Relaxed crystal structures

Y3Ta7O22 (P312), relaxed in HSE06:
{"group": "P312", "cell": {"a": 6.237, "c": 12.453}, "sites": [["Y", "1c", "1/3", "2/3", 0], ["Y", "1d", "1/3", "2/3", 0.5], ["Y", "1f", "2/3", "1/3", 0.5], ["Ta", "1e", "2/3", "1/3", 0], ["Ta", "6l", 0.3565, 0.0017, 0.2482], ["O", "6l", 0.4327, 0.0424, 0.0889], ["O", "6l", 0.4037, -0.0076, 0.3987], ["O", "6l", 0.7564, -0.0015, 0.245], ["O", "2h", "1/3", "2/3", 0.217], ["O", "2i", "2/3", "1/3", 0.2567]]}

Y7Ta9O33 (Cm), relaxed in HSE06:
{"group": "Cm", "cell": {"a": 6.202, "b": 11.123, "c": 18.634, "beta": 96.31}, "sites": [["Y", "2a", 0.333, 0, 0], ["Y", "4b", 0.3357, 0.3337, -0.0156], ["Y", "4b", 0.1219, 0.335, 0.327], ["Y", "4b", 0.2302, 0.3343, 0.6525], ["Ta", "2a", 0.6955, 0, 0.1531], ["Ta", "4b", 0.2332, 0.1769, 0.1533], ["Ta", "2a", 0.5447, 0, 0.4903], ["Ta", "4b", 1.0102, 0.1715, 0.49], ["Ta", "2a", 0.9136, 0, 0.8267], ["Ta", "4b", 0.4486, 0.1704, 0.8271], ["O", "2a", 0.6812, 0, 0.042], ["O", "4b", 0.1939, 0.1776, 0.0418], ["O", "2a", 0.3282, 0, 0.1367], ["O", "4b", 0.9449, 0.116, 0.1515], ["O", "4b", 0.0615, 0.3311, 0.143], ["O", "2a", 0.6851, 0, 0.2524], ["O", "4b", 0.2987, 0.1996, 0.2524], ["O", "2a", 0.5489, 0, 0.3859], ["O", "4b", 0.9432, 0.2019, 0.3868], ["O", "2a", 0.9175, 0, 0.4903], ["O", "4b", 0.2948, 0.1124, 0.49], ["O", "4b", 0.1764, 0.3315, 0.4908], ["O", "2a", 0.616, 0, 0.5951], ["O", "4b", 1.0125, 0.2015, 0.5937], ["O", "2a", 0.8426, 0, 0.728], ["O", "4b", 0.4639, 0.2075, 0.7301], ["O", "2a", 0.5535, 0, 0.8272], ["O", "4b", 0.1651, 0.1124, 0.8238], ["O", "4b", 0.2949, 0.3308, 0.8491], ["O", "2a", 0.9879, 0, 0.9398], ["O", "4b", 0.4831, 0.1646, 0.9376]]}

Y3Ta7O22 (P321), relaxed in HSE06:
{"group": "P321", "cell": {"a": 6.242, "c": 24.761}, "sites": [["Y", "2d", "2/3", "1/3", 0.1305], ["Y", "2d", "1/3", "2/3", 0.1131], ["Y", "2d", "1/3", "2/3", 0.3744], ["Ta", "2d", "2/3", "1/3", 0.3736], ["Ta", "3e", 0.3527, 0, 0], ["Ta", "6g", 0.6424, -0.0033, 0.25], ["Ta", "3f", 0.3553, 0, 0.5], ["O", "3e", 0.7571, 0, 0], ["O", "2d", "2/3", "1/3", -0.0129], ["O", "6g", 0.4164, 0.0274, 0.0774], ["O", "6g", 0.5828, -0.0306, 0.1768], ["O", "6g", 0.2454, 0.0005, 0.2542], ["O", "2d", "1/3", "2/3", 0.272], ["O", "2d", "2/3", "1/3", 0.2439], ["O", "6g", 0.9567, 0.5675, 0.3333], ["O", "6g", 0.4359, 0.0475, 0.4233], ["O", "3f", 0.7571, 0, 0.5], ["O", "2d", "1/3", "2/3", 0.4835]]}

Y3Ta7O22 (P-31c), relaxed in HSE06:
{"group": "P-31c", "cell": {"a": 6.244, "c": 24.634}, "sites": [["Y", "2c", "1/3", "2/3", 0.25], ["Y", "4f", "2/3", "1/3", 0.4897], ["Ta", "2d", "2/3", "1/3", 0.25], ["Ta", "12i", 0.3529, -0.0031, 0.3754], ["O", "12i", 0.436, 0.0456, 0.2953], ["O", "12i", 0.3853, -0.0326, 0.4507], ["O", "12i", 0.7565, 0.0005, 0.3729], ["O", "4f", "1/3", "2/3", 0.3563], ["O", "4f", "2/3", "1/3", 0.3872]]}
